Relaxed structures: Mg(OH)2 on PtSSe

In the stack, the two sheets are strained by up to about 3% to share a cell.

The stack (H8Mg4O8Pt3S3Se3), relaxed in r2SCAN+rVV10:
29
Lattice="6.2421 0 0 -3.121 5.4058 0 0 0 23.0044" pbc="T T F"
S 2.083 0.001 6.999
S -1.036 1.802 6.999
S 2.085 3.606 6.999
Pt 0.004 0.001 8.225
Pt 3.125 1.803 8.223
Pt 0.005 3.605 8.222
Se 4.165 0.002 9.582
Se 1.043 1.804 9.58
Se -2.075 3.604 9.573
H 1.873 1.073 12.017
H 4.994 1.071 12.014
H 0.313 3.775 12.011
H 3.436 3.775 12.022
O 1.867 1.066 12.977
O 4.986 1.073 12.974
O 0.301 3.771 12.971
O 3.418 3.774 12.981
Mg 0.307 0.168 14.012
Mg 3.427 0.167 14.012
Mg -1.254 2.87 14.013
Mg 1.869 2.872 14.01
O 0.307 1.972 15.044
O 3.427 1.971 15.045
O -1.255 4.673 15.045
O 1.864 4.675 15.045
H 0.314 1.973 16.004
H 3.434 1.973 16.005
H -1.247 4.676 16.005
H 1.873 4.676 16.004
